Relaxed structures: amorphous SiO2/HfO2 with an oxide layer of 75% Ti and 25% B

Each slab has the added oxide between SiO2 below and HfO2 above. Learned potentials melted, quenched and relaxed it. DFT then relaxed only its middle, for up to 12 steps.

A slab (B2Hf24O111Si24Ti6), relaxed in r2SCAN:
167
Lattice="10.5 0 0 0 10.5 0 0 0 29" pbc="T T F"
O 3.506 0.895 5.235
O 6.03 0.002 5.362
O 0.724 1.404 5.386
O 8.492 1.073 5.463
O 3.828 8.836 5.674
Si 4.524 10.298 5.898
Si 2.151 1.126 6.118
Si 9.848 1.529 6.243
O 1.508 7.546 6.236
Si 7.138 0.727 6.308
O 4.62 3.964 6.348
O 7.426 4.479 6.292
O 1.972 4.996 6.444
O 9.909 5.659 6.526
O 9.697 3.078 6.649
Si 2.565 8.672 6.718
O 1.912 10.171 6.84
O 6.497 2.115 6.879
Si 0.924 6.165 6.91
O 2.488 2.455 7.014
Si 6.124 3.7 6.95
Si 3.104 3.962 7.015
Si 8.919 4.444 6.997
O 4.598 0.019 7.536
O 7.571 10.186 7.492
O 9.974 0.565 7.556
O 3.237 8.404 8.193
Si 8.942 10.105 8.374
O 6.092 4.233 8.494
O 3.309 4.565 8.48
O 0.801 6.593 8.479
O 8.658 4.427 8.616
O 9.435 8.549 8.608
Si 4.135 9.627 8.821
O 5.438 8.667 9.351
Si 7.293 4.595 9.468
Si 0.089 7.688 9.472
O 8.555 0.545 9.674
O 1.428 3.442 9.823
O 7.053 6.199 9.822
Si 2.759 4.362 9.967
O 1.108 8.79 10.123
O 3.355 10.236 10.099
O 7.353 3.165 10.321
Si 5.935 7.376 10.279
O 1.117 0.913 10.508
Si 8.276 1.859 10.61
O 4.702 6.369 10.6
O 9.942 6.877 10.71
O 3.934 3.558 10.788
O 2.356 5.732 10.783
Si 1.886 10.035 10.813
Si 0.772 2.43 10.887
O 9.684 2.544 10.965
Si 3.554 6.306 11.744
O 6.388 8.041 11.671
O 7.594 1.13 11.906
O 8.321 5.468 12.23
Si 9.746 6.214 12.169
Si 4.542 3.788 12.273
O 1.295 2.87 12.369
O 6.101 4.182 12.408
O 0.337 5.066 12.473
O 1.9 9.908 12.452
O 3.696 7.667 12.59
O 3.748 5.085 12.847
O 5.392 10.379 13.028
O 4.325 2.415 13.082
B 0.717 3.91 13.074
Si 7.138 5.097 13.265
O 9.832 7.384 13.297
Ti 7.261 0.36 13.444
Hf 5.491 8.073 13.439
O 7.813 9.099 13.676
Si 4.628 1.066 13.875
O 6.46 6.413 13.876
Ti 1.675 10.231 14.241
Si 9.201 8.443 14.33
O 8.382 1.526 14.387
O 0.59 3.747 14.414
O 7.679 4.221 14.51
O 10.2 9.758 14.471
O 3.285 0.595 14.58
O 5.932 1.33 14.895
O 0.774 1.399 14.994
B 1.142 2.749 15.177
O 4.308 6.991 15.189
O 5.395 9.14 15.344
O 2.16 8.897 15.379
Ti 9.489 0.779 15.678
Hf 7.171 2.917 15.823
O 8.999 7.828 15.813
O 7.975 10.246 16.083
O 1.96 3.096 16.171
O 5.349 3.898 16.218
Ti 3.732 8.502 16.233
Ti 4.813 5.774 16.494
O 9.104 2.38 16.585
Ti 6.038 10.317 16.623
O 6.254 6.265 17.358
O 4.272 10.068 17.426
O 6.362 1.485 17.457
O 3.695 7.265 17.543
Hf 8.736 8.774 17.545
O 10.152 10.22 17.469
O 7.337 3.849 17.805
O 0.184 4.784 17.911
O 3.729 4.829 17.936
O 6.882 9.404 18.046
Hf 1.957 3.6 18.063
Hf 5.27 3.236 18.32
O 3.413 2.226 18.442
Hf 9.201 3.364 18.41
O 0.574 2.28 18.713
O 8.866 7.112 18.783
Hf 3.79 0.44 19.347
Hf 6.903 6.064 19.319
Hf 0.009 0.475 19.359
O 8.693 1.734 19.436
Hf 0.1 6.104 19.438
Hf 3.478 6.338 19.43
O 1.687 7.256 19.394
Hf 7.02 0.509 19.454
O 5.479 1.815 19.749
O 5.336 7.09 19.748
O 5.563 4.539 19.811
O 8.87 9.75 19.806
O 1.895 10.252 19.757
O 1.923 4.711 19.869
O 8.881 4.729 19.901
O 5.34 9.845 19.969
O 0.124 0.56 21.518
O 3.619 0.558 21.523
O 7.123 0.559 21.524
O 0.126 5.809 21.515
O 3.611 5.81 21.515
O 7.115 5.809 21.511
O 0.125 3.283 21.717
O 3.622 3.282 21.715
O 7.127 3.284 21.712
O 0.119 8.534 21.71
O 3.618 8.533 21.716
O 7.12 8.533 21.707
Hf 1.873 4.4 22.003
Hf 5.372 4.399 21.997
Hf 8.876 4.397 21.999
Hf 1.868 9.651 22.003
Hf 5.37 9.65 22.006
Hf 8.871 9.651 22.003
Hf 0.125 1.811 23.107
Hf 3.624 1.813 23.106
Hf 7.125 1.816 23.106
Hf 0.118 7.064 23.1
Hf 3.616 7.061 23.1
Hf 7.117 7.063 23.095
O 1.871 0.519 23.478
O 5.373 0.52 23.479
O 8.878 0.52 23.476
O 1.875 2.962 23.533
O 5.376 2.963 23.526
O 8.874 2.963 23.533
O 1.869 5.771 23.477
O 5.366 5.77 23.465
O 8.869 5.772 23.466
O 1.865 8.213 23.53
O 5.37 8.21 23.528
O 8.866 8.213 23.527

A slab (B2Hf24O111Si24Ti6), relaxed in r2SCAN:
167
Lattice="10.5 0 0 0 10.5 0 0 0 29" pbc="T T F"
O 4.682 3.587 5.328
O 3.889 1.062 5.412
O 7.399 4.626 5.44
O 5.248 6.187 5.405
O 4.439 8.883 5.502
O 0.279 1.008 5.845
O 2.062 2.992 5.765
Si 5.783 4.693 5.823
O 9.86 3.636 6.016
Si 3.622 2.554 6.051
O 8.658 9.953 6.101
O 9.553 6.292 6.174
Si 5.192 7.603 6.2
Si 4.602 10.347 6.209
Si 0.587 2.57 6.337
Si 8.778 4.847 6.34
O 6.201 0.14 6.377
O 6.732 8.081 6.477
O 0.325 8.695 6.612
Si 10.162 10.208 6.642
Si 7.301 9.563 6.88
Si 10.303 7.266 7.265
O 5.727 4.439 7.416
O 4.367 7.405 7.57
O 3.867 2.398 7.671
O 4.069 10.345 7.755
O 8.222 4.952 7.887
O 1.017 6.368 7.881
O 0.714 2.523 7.952
O 10.142 0.188 8.196
O 9.318 7.638 8.51
O 7.586 9.566 8.482
Si 6.739 4.906 8.573
Si 4.22 1.172 8.697
O 8.71 2.06 8.911
Si 10.347 1.604 8.963
Si 4.479 6.776 9.044
O 5.852 1.466 9.057
O 5.956 6.128 9.229
O 3.13 5.96 9.383
Si 1.589 6.492 9.398
Si 8.512 8.647 9.466
Si 7.237 2.2 9.626
O 6.856 3.777 9.704
O 1.504 8.084 9.781
O 3.389 1.023 10.074
O 4.645 7.951 10.171
O 0.341 1.689 10.445
O 0.707 5.668 10.49
O 7.453 7.964 10.51
O 9.659 9.209 10.468
Si 5.923 8.395 11.048
Si 0.639 8.749 10.99
O 5.935 9.988 11.107
O 7.515 1.727 11.162
O 1.28 10.078 11.604
Si 3.494 1.216 11.717
Si 0.753 1.097 11.885
O 4.798 2.108 12.025
Si 0.184 6.092 11.992
Ti 6.226 0.95 12.131
O 9.071 6.206 12.128
O 0.69 7.64 12.176
O 2.121 1.896 12.252
O 6.067 7.69 12.5
O 3.773 10.364 12.634
Ti 7.902 7.464 12.815
O 10.063 1.16 12.927
O 0.818 5.09 13.094
O 8.657 8.982 13.158
O 6.896 0.537 13.726
Hf 8.792 0.301 14.156
Ti 3.079 9.562 14.154
O 8.585 4.599 14.41
O 3.043 7.76 14.531
O 1.641 10.453 14.561
Ti 1.357 4.412 14.705
O 7.491 6.897 14.671
O 5.221 6.29 14.981
O 1.481 2.697 15.104
O 6.218 3.274 15.111
B 6.21 7.212 15.121
O 8.513 2.005 15.266
Si 7.852 3.448 15.26
O 2.84 5.236 15.334
O 10.023 7.388 15.272
Si 3.69 6.606 15.476
Ti 9.006 6.018 15.637
O 6.04 8.405 15.734
O 3.843 10.194 15.759
O 4.142 2.308 15.897
O 0.09 4.848 16.004
O 9.05 9.886 15.982
Hf 2.412 1.251 16.085
B 5.349 2.813 16.066
O 8.014 4.286 16.751
Hf 0.028 8.611 16.904
O 3.878 7.187 17.009
O 1.327 7.016 17.209
Hf 4.899 9.122 17.181
O 1.313 10.18 17.16
O 5.874 2.932 17.426
Hf 8.033 0.097 17.62
O 5.984 0.342 17.692
O 9.346 6.627 17.693
O 9.2 1.587 17.811
Si 6.901 4.139 17.946
Hf 0.428 5.232 17.938
O 2.384 1.792 18.114
O 6.117 5.51 18.078
O 2.39 4.978 18.427
O 9.062 9.12 18.393
O 6.152 8.293 18.582
O 3.429 9.005 18.622
Hf 2.572 7.193 18.778
O 0.289 3.576 19.081
Hf 2.029 10.414 19.102
O 0.909 8.589 19.19
Hf 5.637 1.7 19.307
O 7.548 3.458 19.253
Ti 5.946 6.776 19.398
Hf 2.528 3.323 19.49
Hf 9.315 2.327 19.574
O 4.42 3.263 19.618
Hf 9.453 7.583 19.621
O 7.578 0.895 19.792
O 0.46 6.218 19.823
O 4.029 0.673 19.869
O 0.467 0.945 19.93
O 4.155 6.441 19.884
O 7.727 6.526 19.96
O 2.333 4.47 21.492
O 5.832 4.47 21.491
O 9.327 4.471 21.494
O 2.342 9.72 21.488
O 5.844 9.72 21.492
O 9.338 9.722 21.488
O 2.335 1.749 21.681
O 5.837 1.748 21.689
O 9.335 1.752 21.685
O 2.337 6.998 21.686
O 5.839 6.999 21.688
O 9.337 6.999 21.687
Hf 0.585 0.637 21.967
Hf 4.086 0.635 21.971
Hf 7.586 0.635 21.975
Hf 0.585 5.886 21.974
Hf 4.086 5.886 21.972
Hf 7.586 5.884 21.976
Hf 2.333 3.221 23.075
Hf 5.833 3.223 23.077
Hf 9.333 3.222 23.078
Hf 2.339 8.473 23.073
Hf 5.841 8.472 23.078
Hf 9.339 8.473 23.075
O 0.578 4.517 23.448
O 4.081 4.52 23.449
O 0.589 9.768 23.441
O 4.091 9.771 23.449
O 0.585 2.074 23.498
O 4.08 2.077 23.497
O 7.584 2.075 23.503
O 7.576 4.517 23.452
O 0.59 7.326 23.502
O 4.088 7.329 23.497
O 7.59 7.325 23.503
O 7.592 9.768 23.451

A slab (B2Hf24O111Si24Ti6), relaxed in r2SCAN:
167
Lattice="10.5 0 0 0 10.5 0 0 0 29" pbc="T T F"
O 6.951 3.549 5.317
O 6.337 0.711 5.387
O 8.089 6.135 5.643
O 4.456 2.57 5.688
O 9.718 8.455 5.7
Si 6.037 2.273 5.828
O 7.079 8.586 5.869
O 1.895 8.942 5.851
O 0.237 0.528 5.994
Si 8.378 7.651 6.235
O 2.039 2.406 6.324
Si 7.242 4.876 6.289
Si 0.393 9.435 6.293
Si 6.135 9.835 6.308
O 3.613 6.975 6.378
O 4.548 9.423 6.358
O 5.799 5.492 6.683
Si 3.227 8.515 6.706
O 9.952 2.892 6.815
Si 0.662 1.818 6.9
Si 3.451 2.865 6.943
O 3.433 4.455 7.225
Si 4.321 5.8 7.249
O 6.229 2.314 7.426
O 8.01 4.345 7.634
O 8.595 7.397 7.822
O 6.647 10.227 7.806
O 0.296 9.447 7.906
Si 8.977 3.139 8.098
O 2.76 8.645 8.28
Si 6.831 1.205 8.427
O 3.767 2.085 8.361
O 0.946 1.65 8.511
O 8.358 1.677 8.529
O 4.397 6.359 8.745
Si 1.286 8.733 8.967
O 0.512 7.299 9.144
Si 9.368 7.443 9.213
O 9.805 3.429 9.468
Si 4.605 2.391 9.73
O 4.831 3.974 9.667
O 5.958 1.473 9.755
Si 0.607 2.513 9.833
O 8.904 8.805 10.012
Si 4.406 5.457 10.133
O 8.929 6.175 10.102
O 1.684 3.631 10.252
O 1.483 9.544 10.334
O 0.597 1.447 11.047
O 3.02 5.572 11.009
O 5.59 5.814 11.139
O 3.92 2.077 11.151
Si 1.323 0.089 11.548
Si 1.754 4.664 11.497
Si 8.363 8.666 11.545
O 6.981 7.83 11.62
Si 9.377 6.105 11.668
O 0.329 5.429 11.756
Si 6.648 6.362 12.19
O 9.464 7.647 12.245
O 7.968 10.076 12.191
O 2.706 0.26 12.374
O 8.03 5.482 12.368
O 5.41 0.301 12.469
Si 4.052 1.178 12.501
O 0.287 9.96 12.597
O 1.904 3.881 12.921
Si 6.8 10.497 13.255
O 3.243 7.227 13.546
O 5.935 6.471 13.631
O 4.077 2.044 13.866
B 0.129 9.766 13.904
O 7.361 1.304 14.03
Si 4.482 6.409 14.306
O 6.472 9.271 14.304
O 10.329 2.357 14.505
Ti 1.022 3.688 14.516
O 4.115 4.874 14.521
O 9.459 10.068 14.542
O 1.036 9.209 14.773
O 0.263 5.296 14.921
Ti 2.682 8.25 14.934
Ti 8.739 1.607 15.195
O 3.664 9.737 15.168
Ti 4.11 3.23 15.272
B 0.344 6.502 15.538
O 4.45 7.338 15.658
O 9.786 7.341 15.69
Ti 5.334 9.209 15.734
O 2.257 3.314 15.878
O 1.62 6.955 16.001
O 8.175 2.969 16.148
Ti 9.731 9.142 16.211
O 5.866 0.202 16.468
O 5.367 3.231 16.469
O 8.774 0.391 16.691
O 8.49 8.567 17.625
O 0.483 9.203 17.565
Hf 7.096 3.647 17.679
O 8.443 5.324 17.745
O 5.933 8.519 17.67
O 3.361 1.639 17.768
O 0.791 1.676 17.847
O 3.247 5.135 17.788
O 5.96 5.422 17.796
O 3.053 8.706 17.796
O 0.755 5.128 17.879
Hf 7.181 10.357 17.97
Hf 2.096 3.394 18.08
Hf 2.127 6.776 18.068
Hf 2.145 0.038 18.198
Hf 7.296 6.913 18.23
O 6.609 1.748 18.318
O 8.787 3.275 19.087
Hf 9.824 5.103 19.241
Hf 4.799 1.736 19.299
Hf 9.959 1.692 19.347
Hf 4.649 5.161 19.322
Hf 4.591 8.675 19.326
Hf 9.892 8.729 19.341
O 8.807 0.005 19.384
O 3.523 3.388 19.553
O 3.539 6.923 19.561
O 8.789 6.981 19.623
O 0.827 7.128 19.617
O 3.57 10.465 19.617
O 6.022 3.605 19.741
O 6.043 10.264 19.729
O 0.78 3.423 19.782
O 6.058 7.014 19.82
O 0.86 10.398 19.8
O 4.904 1.712 21.43
O 10.156 1.711 21.424
O 4.905 5.211 21.431
O 10.156 5.212 21.425
O 4.906 8.71 21.43
O 10.156 8.71 21.426
O 2.183 1.706 21.625
O 7.431 1.706 21.626
O 2.183 5.207 21.624
O 7.432 5.207 21.625
O 2.184 8.707 21.622
O 7.434 8.706 21.626
Hf 1.071 3.456 21.909
Hf 6.319 3.457 21.914
Hf 1.071 6.956 21.908
Hf 6.32 6.956 21.914
Hf 1.071 10.456 21.909
Hf 6.32 10.455 21.915
Hf 3.656 1.705 23.015
Hf 8.908 1.706 23.009
Hf 3.655 5.206 23.014
Hf 8.907 5.206 23.01
Hf 3.655 8.705 23.013
Hf 8.908 8.704 23.012
O 2.51 3.457 23.436
O 4.952 3.458 23.388
O 7.763 3.457 23.436
O 10.203 3.458 23.381
O 2.51 6.956 23.436
O 4.951 6.959 23.388
O 7.762 6.955 23.439
O 10.204 6.959 23.383
O 2.511 10.456 23.437
O 4.952 10.458 23.387
O 7.763 10.456 23.438
O 10.203 10.46 23.382

A slab (B2Hf24O111Si24Ti6), relaxed in r2SCAN:
167
Lattice="10.5 0 0 0 10.5 0 0 0 29" pbc="T T F"
O 7.549 8.555 5.297
O 10.416 8.448 5.434
O 9.002 6.321 5.478
O 5.518 10.246 5.641
O 6.22 2.295 5.828
Si 8.935 7.883 5.838
O 3.552 1.296 5.938
O 8.865 1.651 6.021
O 2.268 9.375 6.05
O 2.024 6.709 6.09
O 0.997 1.225 6.167
O 0.493 4.634 6.236
Si 5.123 1.172 6.318
O 8.237 4.099 6.288
Si 1.264 8.144 6.337
Si 6.49 9.203 6.376
Si 7.66 2.62 6.54
Si 9.44 5.14 6.506
Si 2.34 0.419 6.572
Si 10.136 1.412 6.991
Si 1.809 5.321 6.957
O 5.609 8.139 7.231
O 3.163 4.462 7.259
O 8.773 8.165 7.446
O 7.305 10.165 7.424
O 9.89 0.076 7.87
O 0.75 8.021 7.886
O 5.156 1.197 7.956
O 10.246 2.674 8.02
O 9.471 5.821 7.984
O 7.465 2.416 8.144
Si 8.641 9.618 8.148
O 2.434 0.303 8.182
O 1.423 5.681 8.51
O 5.323 3.706 8.656
Si 4.047 4.688 8.651
O 4.529 6.225 8.662
Si 0.167 6.698 8.682
Si 5.025 7.752 8.707
Si 6.013 2.256 8.853
O 3.753 8.69 9.123
Si 2.799 9.903 9.451
Si 10.321 2.56 9.705
O 8.341 9.384 9.733
O 6.222 7.836 9.765
O 3.252 4.464 10.002
O 1.53 9.252 10.136
O 10.408 7.221 10.204
O 0.487 1.176 10.289
O 0.772 3.722 10.294
O 5.926 1.917 10.392
O 3.568 0.373 10.494
O 8.881 2.647 10.489
Si 7.179 8.725 10.7
Si 2.179 3.974 11.062
Si 0.637 8.376 11.141
O 6.244 9.943 11.24
Si 6.116 0.955 11.639
O 2.853 2.645 11.673
Si 0.354 0.546 11.811
Si 3.154 1.12 11.834
O 10.196 9.562 11.794
O 7.593 7.915 12.014
Si 8.661 2.459 12.114
O 2.018 4.914 12.322
O 1.532 7.8 12.332
O 1.855 0.446 12.508
O 7.337 1.559 12.456
O 4.697 1.074 12.613
O 9.949 1.606 12.63
O 8.453 3.891 12.771
O 9.921 6.037 13.242
Hf 1.306 6.244 13.511
Ti 7.138 7.633 13.819
Si 8.864 5.006 13.89
B 4.977 1.285 14.123
O 7.565 5.9 14.27
O 5.443 7.711 14.394
O 4.799 2.519 14.532
O 5.336 0.185 14.726
O 7.978 8.867 14.814
O 8.435 1.541 15.005
O 4.255 5.33 14.974
O 9.565 4.217 15.113
O 1.676 6.031 15.392
O 0.117 10.058 15.69
O 3.115 9.504 15.846
Ti 4.73 6.778 15.901
Hf 5.01 3.815 16.025
Hf 8.647 10.299 15.977
Ti 8.753 2.869 16.11
O 1.841 1.705 16.371
O 7.091 3.54 16.379
Ti 4.816 9.932 16.404
Ti 1.621 10.391 16.549
O 3.08 3.662 16.893
O 5.808 5.657 16.893
B 1.904 2.903 16.98
O 5.635 8.363 16.952
O 6.682 0.229 17.121
Hf 1.819 5.598 17.304
O 3.473 6.862 17.343
O 9.228 1.72 17.542
O 0.876 3.598 17.602
O 8.881 9.213 17.711
O 0.459 6.818 17.84
O 4.17 0.086 17.964
O 5.348 3.17 17.993
O 8.917 4.835 18.103
Hf 6.928 4.792 18.331
Hf 6.936 8.81 18.435
O 1.286 10.249 18.353
Ti 6.72 1.499 18.684
O 7.646 6.924 18.757
O 7.694 2.98 19.239
Hf 9.779 3.271 19.194
O 2.918 5.169 19.217
Hf 9.645 6.649 19.242
Hf 9.782 10.281 19.27
O 7.677 0.085 19.429
Hf 3.971 6.975 19.436
O 2.711 1.908 19.544
Hf 3.937 3.411 19.456
Hf 3.086 10.435 19.589
O 2.79 8.439 19.733
O 5.515 5.1 19.836
O 5.527 8.388 19.811
O 0.017 1.544 19.929
O 5.401 1.554 19.914
O 0.098 4.992 19.946
O 10.307 8.498 19.932
O 4.161 3.296 21.538
O 9.414 3.299 21.528
O 4.163 6.793 21.537
O 9.414 6.792 21.527
O 4.167 10.293 21.536
O 9.417 10.291 21.527
O 1.441 3.287 21.729
O 6.688 3.292 21.733
O 1.441 6.787 21.732
O 6.69 6.79 21.733
O 1.444 10.288 21.726
O 6.691 10.29 21.728
Hf 0.331 1.537 22.012
Hf 5.579 1.54 22.021
Hf 0.328 5.038 22.015
Hf 5.576 5.042 22.023
Hf 0.331 8.537 22.012
Hf 5.579 8.541 22.021
Hf 2.912 3.287 23.122
Hf 8.166 3.291 23.115
Hf 2.913 6.787 23.122
Hf 8.167 6.789 23.116
Hf 2.914 10.287 23.119
Hf 8.167 10.289 23.113
O 1.767 1.535 23.543
O 4.209 1.54 23.493
O 7.022 1.54 23.543
O 9.461 1.543 23.481
O 1.766 5.035 23.544
O 4.207 5.042 23.496
O 7.019 5.04 23.546
O 9.46 5.043 23.489
O 1.767 8.539 23.543
O 4.209 8.539 23.492
O 7.021 8.542 23.544
O 9.461 8.539 23.484

A slab (B2Hf24O111Si24Ti6), relaxed in r2SCAN:
167
Lattice="10.5 0 0 0 10.5 0 0 0 29" pbc="T T F"
O 5.884 4.93 5.316
O 6.747 2.186 5.402
O 7.482 9.965 5.468
O 4.007 6.961 5.6
O 6.456 7.503 5.614
O 4.28 2.982 5.764
O 2.08 8.963 5.808
O 2.395 1.121 5.884
O 1.597 6.34 5.937
Si 5.82 3.424 5.971
O 1.711 3.65 5.968
Si 5.43 6.338 6.043
Si 7.099 0.85 6.268
Si 2.645 7.499 6.29
O 8.898 7.745 6.326
Si 7.484 8.54 6.28
Si 2.865 2.581 6.405
O 9.919 5.189 6.387
Si 1.023 4.974 6.579
Si 1.762 10.338 6.638
O 0.201 0.15 6.968
O 5.765 0.5 7.168
Si 9.241 6.435 7.216
O 8.332 1.097 7.288
O 6.34 3.605 7.512
O 5.428 6.012 7.658
O 7.07 8.876 7.828
O 7.943 5.783 7.908
O 2.886 7.628 7.894
O 3.097 2.569 8.004
Si 9.657 0.679 8.098
O 2.472 10.2 8.082
O 1.308 4.886 8.181
Si 6.574 5.019 8.295
O 10.321 6.966 8.338
Si 6.027 9.979 8.418
Si 3.154 8.936 8.816
O 10.076 2.051 8.893
O 4.735 9.194 8.946
O 9.484 9.911 9.108
Si 0.555 5.831 9.253
Si 3.009 2.524 9.602
O 6.72 0.24 9.674
O 6.393 5.044 9.87
O 9.884 5.083 10.061
O 3.586 1.128 10.242
O 1.56 2.633 10.269
O 3.805 3.764 10.304
O 1.62 6.397 10.307
O 2.671 8.759 10.325
Si 0.083 2.069 10.48
O 6.782 2.643 10.578
Si 9.733 9.652 10.69
Si 6.733 1.111 11.032
O 10.451 0.57 11.119
Si 1.69 7.779 11.122
Si 6.664 4.139 11.165
O 0.24 8.461 11.152
O 8.382 9.069 11.406
O 9.969 3.074 11.595
Si 9.561 4.651 11.591
Si 3.867 0.977 11.847
O 5.453 0.706 11.933
Si 3.923 3.869 11.933
O 7.983 4.645 11.893
O 7.89 0.872 12.139
O 5.468 4.25 12.24
O 3.531 2.411 12.537
O 3.028 5.01 12.599
O 10.177 5.754 12.614
O 2.237 7.518 12.617
O 3.22 10.238 12.659
Ti 7.768 9.753 13.024
Si 2.997 6.347 13.489
O 7.735 6.786 13.569
O 4.506 7.06 13.629
Ti 9.466 7.143 13.661
O 6.096 9.019 13.65
Ti 4.114 9.115 13.807
O 9.306 9.056 13.855
Ti 6.241 7 14.594
O 7.717 0.268 14.817
O 2.272 6.092 14.878
O 3.052 8.528 15.125
O 4.582 10.426 15.135
O 9.872 6.766 15.339
O 0.979 10.008 15.344
O 5.979 5.635 15.617
Hf 9.671 0.036 15.68
Ti 6.307 10.022 15.697
O 2.66 1.863 16.006
O 6.737 8.209 15.98
O 9.987 1.849 16.255
Hf 2.688 10.347 16.297
Ti 2.3 7.11 16.484
B 9.861 6.686 16.705
B 3.153 2.839 16.795
O 4.394 3.387 16.84
O 3.538 6.186 17.308
O 0.575 6.672 17.368
O 9.12 9.621 17.352
Hf 5.434 4.963 17.474
O 8.749 6.628 17.479
O 6.522 10.246 17.475
O 2.728 8.513 17.621
O 2.271 3.327 17.805
O 3.94 0.341 17.867
Hf 0.359 2.402 17.931
O 1.134 0.301 17.956
O 6.956 3.968 18.098
Hf 7.528 8.315 18.125
O 5.823 7.051 18.313
O 9.901 4.08 18.411
O 9.407 1.529 19.094
Hf 4.038 7.276 19.125
Hf 5.56 0.309 19.278
O 4.338 5.103 19.348
Hf 10.048 10.03 19.26
Hf 2.621 0.136 19.405
Hf 8.228 3.367 19.434
Hf 10.027 6.146 19.363
O 9.195 8.198 19.41
Hf 3.137 3.526 19.683
O 4.012 1.756 19.832
O 4.064 9.159 19.779
O 6.747 9.169 19.767
O 6.782 1.817 19.858
O 1.505 1.958 19.87
O 1.39 5.34 19.887
O 1.244 9.127 19.886
O 8.405 5.306 20.068
O 5.203 0.107 21.479
O 10.452 0.109 21.477
O 5.199 3.596 21.481
O 10.448 3.597 21.487
O 5.202 7.097 21.474
O 10.45 7.095 21.477
O 2.477 0.1 21.668
O 7.727 0.103 21.675
O 2.473 3.596 21.681
O 7.724 3.6 21.684
O 2.473 7.093 21.665
O 7.724 7.101 21.672
Hf 1.357 1.847 21.967
Hf 6.609 1.85 21.969
Hf 1.356 5.344 21.966
Hf 6.609 5.349 21.963
Hf 1.361 8.847 21.954
Hf 6.611 8.851 21.962
Hf 3.943 0.096 23.058
Hf 9.196 0.1 23.062
Hf 3.944 3.594 23.064
Hf 9.192 3.599 23.07
Hf 3.941 7.094 23.053
Hf 9.193 7.1 23.059
O 5.233 1.848 23.438
O 10.485 1.846 23.441
O 5.232 5.348 23.43
O 10.483 5.351 23.438
O 5.232 8.848 23.426
O 10.484 8.851 23.421
O 2.793 1.842 23.493
O 8.045 1.849 23.497
O 2.794 5.349 23.49
O 8.043 5.355 23.492
O 2.794 8.844 23.479
O 8.045 8.85 23.49
